Relaxed surfaces of Hg2CdTe2S (Cmc21)

Miller indices refer to the conventional cell with roughly a = 13.6 Å, b = 7.8 Å, c = 7.4 Å. A slab's termination, or an adsorbate's site, needn't be the most stable one. Unless it was free, the lattice is the bulk crystal's, which may come from another functional.

A (313) slab (10 Cd, 20 Hg, 10 S and 20 Te atoms), relaxed in r2SCAN+rVV10 with the first 15 atoms held:
60
Lattice="13.3168 0 0 6.6145 13.6738 0 0 0 23.3593" pbc="T T F"
Te 6.702 2.989 9.982
S 11.005 3.01 9.993
Hg 13.144 2.431 11.307
Hg 4.389 2.251 11.421
Cd 9.033 2.643 11.552
Te 6.557 7.199 11.643
Hg 8.869 8.815 11.594
Te 11.074 7.084 11.715
S 15.57 7.2 11.666
Hg 13.431 8.635 11.707
Cd 17.543 8.766 12.003
Te 6.672 13.406 12.041
Te 15.471 13.521 11.968
S 10.975 13.427 12.052
Hg 13.114 12.848 13.366
Te 13.132 0.013 7.03
Te 11.047 13.377 7.233
S 8.926 0.099 7.325
Te 8.929 6.101 7.544
Te 13.463 5.866 7.63
Hg 2.203 1.171 7.882
S 4.388 6.084 7.873
Hg 6.692 1.006 8.072
Cd 10.932 1.273 8.228
Hg 13.221 8.396 8.251
Hg 4.395 8.347 8.461
Cd 8.992 8.568 8.463
Hg 6.65 5.741 9.222
Hg 11.175 5.588 9.347
Hg 15.545 12.364 9.394
Cd 15.707 5.845 9.505
Hg 6.76 12.47 9.474
S 8.782 10.638 9.611
Te 13.212 10.642 9.626
Te 17.756 10.612 9.757
Cd 10.793 12.224 9.822
Te 2.184 3.047 9.888
Te 13.214 4.036 13.644
Te 4.326 4.05 13.607
Cd 8.921 12.852 13.623
S 8.846 4.006 13.694
Te 9.852 10.253 13.815
Hg 17.401 12.378 13.783
S 5.101 10.111 13.919
Te 14.148 10.255 13.925
Hg 6.715 5.488 14.032
Hg 15.418 5.826 14.018
Cd 10.867 5.479 14.208
Hg 13.308 1.692 15.141
Hg 8.711 1.906 15.122
Cd 4.179 1.825 15.213
Hg 12.712 8.429 15.293
Hg 8.592 8.46 15.361
Cd 4.285 8.402 15.522
S 2.13 0.554 15.715
Te 6.487 0.491 15.895
Te 10.96 0.488 15.945
S 10.897 7.063 16.089
Te 6.62 6.958 16.38
Te 15.345 7.136 16.386

A (023) slab (10 Cd, 20 Hg, 10 S and 20 Te atoms), relaxed in r2SCAN+rVV10 with the first 24 atoms held:
60
Lattice="13.3606 0 0 -6.6803 13.6418 0 0 0 24.6637" pbc="T T F"
Hg -2.104 5.318 11.303
Hg 2.104 5.318 11.303
Te 4.532 0.621 11.677
Te 8.828 0.621 11.677
Cd 6.68 5.407 11.738
S 0 0.705 11.754
Hg -4.577 12.859 11.76
Hg 4.577 12.859 11.76
Cd 0 12.428 11.866
S 6.68 7.933 12.012
Te -2.148 8.038 12.055
Te 2.148 8.038 12.055
Hg 4.577 8.561 13.36
Hg 8.784 8.561 13.36
Te 2.148 3.864 13.734
Te 11.213 3.864 13.734
Hg 4.577 2.46 13.817
Hg 8.784 2.46 13.817
S 6.68 3.947 13.811
Cd 0 8.65 13.795
Cd 0 2.029 13.922
S 0 11.175 14.069
Te -4.532 11.281 14.112
Te 4.532 11.281 14.112
Te -2.242 7.776 7.263
Te 2.179 7.877 7.308
Te 11.36 1.436 7.639
Te 2.155 1.923 7.665
S 6.691 7.971 7.677
S 6.692 1.498 7.788
Hg 4.559 6.811 8.186
Cd 0.004 6.463 8.273
Hg 8.746 6.743 8.341
Hg -4.67 13.043 8.352
Cd 0.097 12.959 8.633
Hg 9.043 1.884 8.865
Hg 4.548 1.999 9.135
Te 4.565 11.354 9.386
Cd -0.16 2.124 9.526
Hg -1.905 9.334 9.497
Hg 2.588 9.466 9.611
Cd 6.415 9.317 9.81
Te -4.434 10.818 9.76
S 0.137 10.903 9.804
S 0 4.688 10.013
Te 4.53 4.736 10.034
Te 8.841 4.62 10.074
Hg 2.081 12.361 14.911
Hg -2.135 12.452 14.993
Cd 6.671 5.919 15.3
Hg 2.154 6.131 15.322
Hg -2.095 6.153 15.331
Cd 6.698 12.501 15.292
S 0.025 7.313 15.92
Te 4.478 7.423 16.005
Te 8.905 7.396 15.975
S 0.129 1.075 16.288
Te 4.928 1.114 16.26
Te 8.38 1.038 16.352
Hg 11.058 1.125 16.429

A (313) slab (10 Cd, 20 Hg, 10 S and 20 Te atoms), relaxed in r2SCAN+rVV10 with the first 24 atoms held:
60
Lattice="13.3168 0 0 6.6145 13.6738 0 0 0 24.5596" pbc="T T F"
Hg 6.471 9.592 11.194
Hg 11.033 9.412 11.307
Cd 15.676 9.803 11.438
Te 6.586 0.686 11.529
Hg 8.898 2.302 11.48
Te 11.104 0.571 11.602
S 2.283 0.687 11.553
Hg 13.461 2.123 11.594
Cd 4.255 2.253 11.89
Te 6.702 6.893 11.927
S 11.005 6.914 11.938
Te 15.501 7.008 11.855
Hg 13.144 6.335 13.252
Hg 4.389 6.156 13.366
Cd 9.033 6.547 13.497
Hg 8.869 12.72 13.538
Te 6.557 11.104 13.588
S 15.57 11.104 13.611
Te 11.074 10.989 13.66
Hg 13.431 12.54 13.652
Te 8.857 3.752 13.913
Cd 17.543 12.67 13.948
Te 13.375 3.637 13.986
S 4.361 3.658 13.997
Te 6.457 7.14 7.092
Te 11.106 6.872 7.246
S 15.534 7.244 7.431
Te 15.542 13.298 7.432
Te 6.731 13.555 7.486
S 10.963 13.294 7.753
Hg 8.854 8.257 7.944
Hg 13.314 8.25 8.083
Cd 9.166 2.082 8.335
Cd 4.245 8.373 8.293
Hg 4.336 1.866 8.395
Hg 18.011 12.763 9.022
Hg 13.224 12.999 8.963
Cd 8.782 13.093 9.208
Te 13.165 3.621 9.255
Hg 15.018 5.616 9.281
Hg 6.741 5.617 9.367
S 8.916 4.113 9.585
Te 4.298 4.123 9.712
Cd 11.155 5.511 9.765
Te 8.821 10.27 9.835
S 17.66 10.245 9.929
Te 13.331 10.285 9.932
Hg 6.571 2.442 14.899
Hg 11.041 2.411 14.891
Cd 2.399 2.567 14.995
Hg 15.494 9.02 15.036
Hg 6.733 8.811 15.173
Cd 10.985 8.827 15.335
S 8.864 7.642 15.742
Te 13.323 7.521 15.874
Te 4.399 7.556 15.868
Te 6.392 0.112 16.14
S 10.887 0.277 16.16
Te 2.614 0.162 16.262
Hg 13.281 0.16 16.295

A (112) slab (16 Cd, 32 Hg, 16 S and 32 Te atoms), relaxed in r2SCAN+rVV10 with the first 34 atoms held:
96
Lattice="15.1896 0 0 0.0513 15.4106 0 0 0 27.1915" pbc="T T F"
Hg 5.628 2.726 11.549
Hg 5.653 10.431 11.549
Te 3.299 1.197 11.887
Cd 13.246 1.383 11.899
S 10.978 2.526 11.866
Te 3.325 8.902 11.887
Cd 13.272 9.088 11.899
S 11.003 10.232 11.866
Hg 11.338 4.973 12.587
Hg 11.364 12.679 12.587
Cd 4.028 6.316 12.798
Cd 4.054 14.021 12.798
Te 1.435 5.184 12.916
Te 1.461 12.889 12.916
Te 8.916 6.365 12.981
Te 8.941 14.07 12.981
Hg 9.488 1.332 13.596
Hg 9.514 9.037 13.596
Hg 1.628 2.509 13.743
Hg 1.654 10.215 13.743
Te 7.026 2.646 14.011
Te 7.052 10.352 14.011
S 14.557 1.317 14.067
S 14.582 9.023 14.067
Hg 14.993 6.573 14.752
Hg 15.018 14.278 14.752
Te 12.664 5.044 15.089
Cd 7.421 5.229 15.102
S 5.153 6.373 15.069
Te 12.69 12.749 15.089
Cd 7.447 12.935 15.102
S 5.179 14.078 15.069
Hg 5.488 1.115 15.79
Hg 5.514 8.82 15.79
Te 3.78 2.732 7.222
Te 3.278 10.459 7.334
S 10.883 1.433 7.664
S 10.935 9.049 7.674
Te 8.954 4.968 8.344
Hg 5.56 9.602 8.293
Te 8.853 12.74 8.443
S 1.614 6.415 8.479
Hg 13.006 9.741 8.536
S 1.724 14.217 8.501
Hg 12.958 2.071 8.569
Hg 10.793 14.582 8.689
Cd 3.527 4.837 8.873
Hg 10.886 6.791 8.857
Hg 2.754 1.052 9.012
Cd 3.527 12.644 9.098
Hg 2.084 8.697 9.33
Te 6.989 1.407 9.479
Cd 9.802 10.405 9.595
Cd 9.556 2.51 9.683
Te 15.109 2.481 9.982
Te 7.431 8.819 9.964
Te 15.028 10.437 10.026
Hg 0.31 5.319 10.301
Hg 0.346 13.547 10.424
Hg 7.615 14.329 10.475
Hg 7.585 5.815 10.554
Te 12.822 14.221 10.73
Te 12.899 6.486 10.794
S 5.13 5.176 10.856
S 5.266 12.862 10.863
Cd 13.261 2.46 15.93
Cd 13.305 10.141 15.998
Te 3.149 2.686 16.097
Te 10.839 8.778 16.09
Te 3.208 10.452 16.056
Te 10.671 1.345 16.23
Hg 10.997 14.057 16.956
Hg 4.301 5.184 17.169
Te 1.318 6.431 17.207
S 8.809 12.706 17.225
Hg 4.227 13.006 17.19
Te 1.329 14.046 17.197
S 8.721 5.194 17.252
Hg 11.23 6.107 17.29
Hg 8.799 10.055 17.378
Cd 1.218 1.364 17.495
Cd 1.233 9.196 17.453
Hg 8.478 2.714 17.552
S 14.407 2.64 18.242
S 14.321 10.122 18.312
Hg 14.482 12.608 18.379
Te 6.494 1.186 18.491
Te 6.529 9.112 18.474
Cd 7.085 13.88 18.614
Hg 14.324 6.144 18.715
Cd 6.978 6.4 18.662
Hg 13.282 0.696 18.981
Te 12.244 13.81 19.587
Te 4.947 4.943 19.728
Te 4.895 12.738 19.748
Te 11.995 5.998 19.889

A (023) slab (10 Cd, 20 Hg, 10 S and 20 Te atoms), relaxed in r2SCAN+rVV10 with the first 24 atoms held:
60
Lattice="13.3606 0 0 -6.6803 13.6418 0 0 0 24.9802" pbc="T T F"
Hg 4.577 5.989 10.869
Hg 8.784 5.989 10.869
Te 2.148 1.292 11.242
Te 11.213 1.292 11.242
S 6.68 1.375 11.319
Cd 0 6.078 11.303
Hg -2.104 13.53 11.325
Hg 2.104 13.53 11.325
Cd 6.68 13.099 11.431
S 0 8.603 11.578
Te 4.532 8.709 11.62
Te 8.828 8.709 11.62
Hg -2.104 9.232 12.925
Hg 2.104 9.232 12.925
Te 4.532 4.535 13.299
Te 8.828 4.535 13.299
Hg 2.104 3.131 13.382
Hg 11.257 3.131 13.382
S 0 4.618 13.376
Cd 6.68 9.32 13.36
Cd 6.68 2.7 13.487
S 6.68 11.846 13.634
Te -2.148 11.951 13.677
Te 2.148 11.951 13.677
S 0 2.36 7.472
Cd 0 0.154 8.282
Te -2.017 12.054 8.864
Te 2.017 12.054 8.864
Hg 1.665 3.23 9.276
Hg 11.696 3.23 9.276
S 6.68 11.638 9.281
S 6.68 5.632 9.351
Te -2.174 5.859 9.405
Te 2.174 5.859 9.405
Hg -4.202 10.778 9.832
Hg 4.202 10.778 9.832
Cd 0 10.471 9.931
Cd 6.68 3.458 10.196
Cd 0 6.454 15.027
Hg -4.58 12.699 15.078
Hg 4.58 12.699 15.078
S 6.68 7.891 15.401
Cd 0 12.631 15.419
Te -2.35 7.78 15.453
Te 2.35 7.78 15.453
S 6.68 1.479 15.675
Hg 4.705 6.184 15.664
Hg 8.656 6.184 15.664
Te 1.671 1.735 15.806
Te 11.689 1.735 15.806
Hg 4.338 2.38 16.347
Hg 9.022 2.38 16.347
Cd 6.68 9.884 16.876
Hg -2.151 10.14 16.974
Hg 2.151 10.14 16.974
S 0 11.24 17.518
Te -4.489 11.373 17.631
Te 4.489 11.373 17.631
Te 5.316 4.713 17.955
Te 8.045 4.713 17.955

A (023) slab (10 Cd, 20 Hg, 10 S and 20 Te atoms), relaxed in r2SCAN+rVV10 with the first 24 atoms held:
60
Lattice="13.3606 0 0 -6.6803 13.6418 0 0 0 24.9802" pbc="T T F"
Hg 4.577 5.989 10.869
Hg 8.784 5.989 10.869
Te 2.148 1.292 11.242
Te 11.213 1.292 11.242
S 6.68 1.375 11.319
Cd 0 6.078 11.303
Hg -2.104 13.53 11.325
Hg 2.104 13.53 11.325
Cd 6.68 13.099 11.431
S 0 8.603 11.578
Te 4.532 8.709 11.62
Te 8.828 8.709 11.62
Hg -2.104 9.232 12.925
Hg 2.104 9.232 12.925
Te 4.532 4.535 13.299
Te 8.828 4.535 13.299
Hg 2.104 3.131 13.382
Hg 11.257 3.131 13.382
S 0 4.618 13.376
Cd 6.68 9.32 13.36
Cd 6.68 2.7 13.487
S 6.68 11.846 13.634
Te -2.148 11.951 13.677
Te 2.148 11.951 13.677
S 0 2.354 7.461
Cd 0 0.152 8.278
Te -2.036 12.038 8.859
Te 2.036 12.038 8.859
Hg 1.664 3.228 9.268
Hg 11.697 3.228 9.268
S 6.68 11.633 9.278
S 6.68 5.643 9.352
Te -2.174 5.86 9.409
Te 2.174 5.86 9.409
Hg -4.204 10.747 9.816
Hg 4.204 10.747 9.816
Cd 0 10.452 9.905
Cd 6.68 3.459 10.182
Cd 0 6.451 15.035
Hg -4.574 12.668 15.09
Hg 4.574 12.668 15.09
S 6.68 7.895 15.415
Cd 0 12.539 15.425
Te -2.34 7.794 15.473
Te 2.34 7.794 15.473
S 6.68 1.418 15.649
Hg 4.691 6.199 15.656
Hg 8.669 6.199 15.656
Te 1.841 1.74 15.844
Te 11.519 1.74 15.844
Hg 4.433 2.41 16.42
Hg 8.928 2.41 16.42
Cd 6.68 9.889 16.886
Hg -2.149 10.139 17.014
Hg 2.149 10.139 17.014
S 0 11.257 17.577
Te -4.495 11.377 17.659
Te 4.495 11.377 17.659
Te 5.305 4.675 17.962
Te 8.056 4.675 17.962

A (113) slab (10 Cd, 20 Hg, 10 S and 20 Te atoms), relaxed in r2SCAN+rVV10 with the first 22 atoms held:
60
Lattice="7.7053 0 0 3.7768 21.2695 0 0 0 25.4548" pbc="T T F"
Cd 2.451 4.112 10.987
S 6.34 11.335 11.041
Hg 5.14 13.615 11.061
Hg 6.572 2.111 11.379
Te 8.966 20.921 11.403
Te 2.619 9.298 11.765
Hg 8.788 11.646 11.781
Hg 2.515 0.142 12.099
Te 4.985 18.911 12.138
Te 6.344 7.287 12.5
Cd 5.204 9.864 12.773
S 8.97 16.887 12.9
S 2.512 5.082 13.329
Hg 1.313 7.362 13.348
Cd 10.106 19.129 13.274
Te 5.138 14.668 13.69
Hg 6.522 17.127 13.666
Te 6.497 3.044 14.052
Hg 4.96 5.393 14.068
Te 8.863 12.658 14.426
Hg 10.17 15.158 14.386
Te 2.517 1.034 14.787
Te 6.494 0.243 6.885
Te 8.814 9.79 7.287
Te 6.32 19.517 7.694
Hg 5.499 2.255 8.204
S 5.078 8.154 8.239
Hg 9.622 11.938 8.532
Cd 1.019 0.306 8.585
S 10.152 17.531 8.752
Hg 8.866 19.677 8.774
Te 1.346 5.674 8.908
Cd 6.593 9.94 8.988
Hg 2.716 8.067 9.139
Te 6.359 15.352 9.255
Hg 4.875 17.739 9.396
Hg 6.612 6.689 9.543
Te 5.106 4.137 10.02
Te 10.113 13.727 10.392
Cd 8.67 16.4 10.376
S 1.3 1.834 10.577
Cd 1.351 3.572 15.026
S 5.196 10.772 15.167
Hg 2.687 10.6 15.394
S 10.136 20.29 15.547
Cd 6.414 13.167 15.751
Hg 4.96 20.048 15.763
Hg 5.035 1.488 15.973
Te 8.819 8.47 16.082
Hg 5.632 8.581 16.08
Te 6.248 17.801 16.513
Cd 8.972 18.369 16.507
Te 5.31 6.106 16.924
Cd 2.55 6.355 16.988
Te 9.617 15.761 17.157
S 1.876 4.035 17.467
Hg 4.374 14.972 17.664
Hg 7.398 3.324 18.061
S 6.275 13.7 18.103
Te 5.181 2.109 18.616

A (112) slab (8 Cd, 16 Hg, 8 S and 16 Te atoms), relaxed in r2SCAN+rVV10 with the first 16 atoms held:
48
Lattice="7.7053 0 0 -0.0506 15.1895 0 0 0 26.5772" pbc="T T F"
Hg 4.96 5.619 11.549
Te 6.497 3.295 11.887
S 5.143 10.969 11.866
Cd 6.279 13.241 11.899
Hg 2.694 11.322 12.587
Cd 1.376 4.007 12.798
Te 2.517 1.418 12.916
Te 1.311 8.894 12.981
Hg 6.342 9.483 13.596
Hg 5.191 1.62 13.743
Te 5.036 7.017 14.011
S 6.34 14.552 14.067
Hg 1.083 14.971 14.752
S 1.315 5.132 15.069
Cd 2.451 7.404 15.102
Te 2.619 12.647 15.089
Te 4.939 3.278 7.227
S 6.361 10.904 7.601
Hg 5.725 5.573 8.235
Te 2.721 8.904 8.279
S 1.207 1.565 8.359
Hg 5.671 12.976 8.476
Hg 0.907 10.873 8.797
Cd 2.73 3.422 8.959
Hg 6.663 2.2 9.322
Cd 5.04 9.817 9.583
Te 6.558 7.401 9.924
Te 4.99 15.002 9.965
Hg 2.051 0.392 10.398
Hg 1.849 7.657 10.583
Te 1.169 12.849 10.747
S 2.544 5.126 10.77
Hg 6.621 5.431 15.942
Te 4.88 3.199 16.026
Cd 5.248 13.199 15.96
Te 6.383 10.63 16.14
S 2.504 8.984 17.057
Hg 1.111 11.488 17.246
Te 1.344 0.983 17.296
Cd 6.305 1.286 17.339
Hg 2.032 3.638 17.372
Hg 4.882 8.489 17.51
S 5.584 14.248 18.226
Cd 1.441 7.171 18.421
Te 6.455 6.584 18.52
Hg 3.408 13.625 18.947
Te 2.871 5.116 19.432
Te 1.306 12.347 19.787

A (113) slab (10 Cd, 20 Hg, 10 S and 20 Te atoms), relaxed in r2SCAN+rVV10 with the first 24 atoms held:
60
Lattice="7.7053 0 0 3.7768 21.2695 0 0 0 25.4987" pbc="T T F"
S 2.512 5.082 10.707
Hg 1.313 7.362 10.726
Cd 10.106 19.129 10.653
Hg 6.522 17.127 11.044
Te 5.138 14.668 11.069
Te 6.497 3.044 11.43
Hg 4.96 5.393 11.447
Te 8.863 12.658 11.804
Hg 10.17 15.158 11.765
Te 2.517 1.034 12.166
Cd 1.376 3.611 12.439
S 5.143 10.634 12.566
Cd 6.279 12.876 12.94
Hg 5.191 1.109 13.014
S 10.167 20.098 12.994
Hg 2.694 10.874 13.332
Te 9.016 8.415 13.356
Te 6.447 18.061 13.718
Hg 4.91 20.409 13.734
Te 5.036 6.404 14.091
Hg 6.342 8.905 14.052
Te 10.171 16.05 14.453
Cd 9.031 18.627 14.726
S 1.315 4.381 14.853
Te 4.849 3.403 7.027
Te 2.421 13.188 7.233
S 1.166 1.663 8.039
Hg 5.702 5.557 8.2
S 6.27 11.255 8.37
Cd 9.477 15.319 8.596
Te 8.809 20.593 8.65
Cd 2.671 3.42 8.794
Hg 4.699 13.118 8.79
Hg 6.501 1.624 8.883
Te 2.528 9.116 8.908
Hg 8.637 11.352 9.201
Te 4.88 18.611 9.381
Hg 6.157 21.115 9.356
Te 6.308 7.42 9.987
Cd 4.908 9.981 10.063
S 8.937 16.85 10.335
Cd 2.484 6.598 15.221
S 6.234 13.988 15.226
Hg 8.702 13.95 15.42
Te 5.1 2.42 15.599
Hg 4.983 16.666 15.67
Hg 2.254 2.237 15.765
Hg 6.672 4.944 15.931
Te 2.641 11.826 16.133
Cd 5.504 11.911 16.258
Cd 6.303 0.243 16.64
Te 5.123 21.108 16.578
Te 6.289 9.443 16.936
Hg 9.064 9.545 16.97
S 9.412 19.167 17.158
S 2.178 7.289 17.64
Hg 7.251 18.387 17.759
Hg 4.45 6.719 18.105
Te 5.146 16.968 18.343
Te 6.704 5.517 18.595

A (203) slab (10 Cd, 20 Hg, 10 S and 20 Te atoms), relaxed in r2SCAN+rVV10 with the first 21 atoms held:
60
Lattice="7.68 0 0 3.84 21.3314 0 0 0 25.7305" pbc="T T F"
Hg 2.454 8.255 10.952
Te 8.993 10.818 11.011
Te 6.367 1.051 11.339
Cd 8.759 19.973 11.676
Hg 6.294 10.578 11.799
S 5.041 12.829 11.766
Hg 1.386 0.727 12.096
Te 2.527 3.291 12.155
Te 8.993 14.854 12.483
Cd 2.761 12.445 12.82
Hg 5.226 3.051 12.943
S 6.479 5.302 12.911
Hg 6.294 14.531 13.24
Te 5.153 17.094 13.3
Te 2.527 7.327 13.627
Cd 1.079 4.918 13.964
Hg 10.134 16.854 14.087
S 8.881 19.105 14.055
Hg 5.226 7.004 14.384
Te 6.367 9.567 14.444
Te 5.153 21.131 14.771
S 5.07 0.427 7.166
Te 6.384 12.329 7.252
Te 1.333 2.525 7.658
S 2.727 14.133 8.265
Hg 9.706 19.932 8.367
Te 5.198 4.691 8.478
Hg 5.687 10.15 8.524
Cd 3.003 0.604 8.572
Hg 6.452 2.238 8.695
Hg 8.728 12.391 8.721
Te 6.38 16.217 8.711
Hg 2.582 4.407 9.385
Cd 4.965 13.855 9.381
S 1.303 6.623 9.456
Hg 8.911 15.651 9.608
Te 10.335 18.119 10.149
Cd 6.857 5.787 10.401
Te 5.224 8.365 10.396
Hg 5.59 17.984 10.614
S 6.509 20.397 10.586
Cd 6.605 18.769 15.084
S 2.383 11.451 15.151
Te 5.173 1.713 15.52
Hg 8.883 8.707 15.639
Cd 4.799 11.475 15.581
Hg 2.466 2.164 15.783
Hg 10.334 20.325 15.884
Te 6.506 13.578 16.042
Hg 9.638 13.652 16.061
S 1.274 4.222 16.411
Cd 6.467 3.871 16.52
Hg 5.399 15.879 16.884
Te 10.192 16.091 16.921
Te 5.521 6.344 17.181
S 6.115 18.133 17.499
Hg 2.892 6.566 17.607
Cd 8.447 18.349 18.027
Te 8.742 8.366 18.295
Te 10.482 19.919 18.558

A (101) slab (8 Cd, 16 Hg, 8 S and 16 Te atoms), relaxed in r2SCAN+rVV10 with the first 18 atoms held:
48
Lattice="7.68 0 0 0 15.2281 0 0 0 26.4588" pbc="T T F"
Te 1.313 2.282 11.714
Cd 1.079 7.464 11.685
Te 2.527 9.896 11.714
Cd 2.761 15.078 11.685
Hg 6.294 1.849 12.414
Hg 5.226 9.463 12.414
Te 5.153 4.374 12.858
Te 6.367 11.988 12.858
Hg 2.454 4.019 13.601
Hg 1.386 11.633 13.601
S 1.201 6.249 13.907
S 2.639 13.863 13.907
Te 6.367 0.529 14.92
Cd 6.601 5.711 14.891
Te 5.153 8.143 14.92
Cd 4.919 13.325 14.891
Hg 1.386 0.096 15.619
Hg 2.454 7.71 15.619
S 2.693 2.234 7.37
S 1.147 9.848 7.37
Te 6.414 4.268 8.074
Te 5.106 11.882 8.074
Hg 1.908 0.223 8.3
Hg 1.932 7.838 8.3
Cd 4.747 2.2 8.831
Cd 6.773 9.814 8.831
Hg 1.134 3.461 9.174
Hg 2.706 11.076 9.174
Te 2.656 5.867 9.846
Te 1.184 13.481 9.846
Hg 5.655 5.564 10.41
Hg 5.865 13.178 10.41
S 5.012 0.451 10.603
S 6.508 8.065 10.603
Te 2.838 2.505 15.891
Te 1.002 10.119 15.891
S 6.551 4.451 17.062
S 4.969 12.065 17.062
Hg 5.569 2.152 17.305
Cd 1.361 4.367 17.251
Hg 5.951 9.766 17.305
Cd 2.479 11.981 17.251
Te 2.462 6.638 18.275
Te 1.378 14.252 18.275
Hg 5.166 6.44 18.353
Hg 6.354 14.054 18.353
Te 4.594 0.645 19.284
Te 6.926 8.259 19.284
